Relaxed point defects in SrMoO3 (Imma)

Each is one defect in a periodic cell, named by the atoms that it adds and removes. Nearby atoms may have rearranged, and its site needn't be the most stable one. Unless it was free, the lattice is the bulk crystal's, which may come from another functional.

One O vacancy (Mo16O47Sr16, net moment 0.8 μB), relaxed in r2SCAN:
79
Lattice="5.6572 7.8713 -5.675 -5.6572 7.8713 -5.675 22.629 15.7425 0" pbc="T T T"
O 12.727 23.509 -9.926
O 21.216 27.654 -9.926
O 19.801 25.582 -8.717
Sr 0 13.8 -8.568
O 8.403 17.71 -8.632
Sr 11.314 21.62 -8.568
Sr 5.657 13.767 -8.463
Mo 8.484 15.747 -8.512
Sr 11.314 17.71 -8.475
Mo 8.484 19.673 -8.512
Sr 16.972 21.654 -8.463
Mo 19.8 23.623 -8.513
Sr 16.972 25.582 -8.546
Sr 22.629 25.582 -8.503
Mo 19.8 27.54 -8.513
O 2.785 13.773 -8.354
O 14.099 21.647 -8.354
O 4.247 11.636 -7.091
O -1.421 11.662 -7.093
O 1.421 11.662 -7.093
O 7.072 15.816 -7.092
O 9.899 15.878 -7.1
O 12.73 15.878 -7.1
O 9.899 19.543 -7.1
O 12.73 19.543 -7.1
O 15.557 19.605 -7.092
O 18.382 23.784 -7.091
O 21.208 23.759 -7.093
O 24.05 23.759 -7.093
O 11.314 13.774 -5.88
O 22.629 21.646 -5.88
O 5.657 13.773 -5.812
O 16.972 21.648 -5.812
Mo 5.657 8.066 -5.679
Sr -2.776 9.839 -5.661
Sr 2.776 9.839 -5.661
Mo 5.657 11.612 -5.679
Mo 11.314 11.819 -5.677
Sr 2.875 13.761 -5.671
Sr 8.44 13.761 -5.671
Mo 11.314 15.73 -5.677
Mo 16.972 15.746 -5.668
Sr 8.498 17.71 -5.696
Sr 14.131 17.71 -5.696
Mo 16.972 19.675 -5.668
Mo 22.629 19.691 -5.677
Sr 14.189 21.66 -5.671
Sr 19.754 21.66 -5.671
Mo 22.629 23.602 -5.677
O 16.972 17.71 -5.565
O 0 9.839 -5.47
O 11.314 17.71 -5.499
O -1.422 7.724 -4.259
O 1.422 7.724 -4.259
O 4.25 7.888 -4.265
O 7.064 7.888 -4.265
O 4.25 11.79 -4.265
O 7.064 11.79 -4.265
O 9.892 11.955 -4.259
O 12.737 11.955 -4.259
O 9.901 15.602 -4.251
O 12.728 15.602 -4.251
O 15.559 15.637 -4.251
O 18.385 19.783 -4.251
O 21.216 19.818 -4.251
O 24.042 19.818 -4.251
O 8.568 9.839 -2.957
O 19.8 17.71 -3.042
Mo 8.488 7.876 -2.838
Sr 11.314 9.839 -2.817
Mo 8.488 11.802 -2.838
Mo 19.801 15.751 -2.838
Mo 19.801 19.669 -2.838
O 2.873 5.902 -2.679
O 14.187 13.776 -2.679
O 1.41 3.765 -1.416
O 9.9 7.945 -1.417
O 12.729 11.733 -1.417
O 21.219 15.913 -1.416
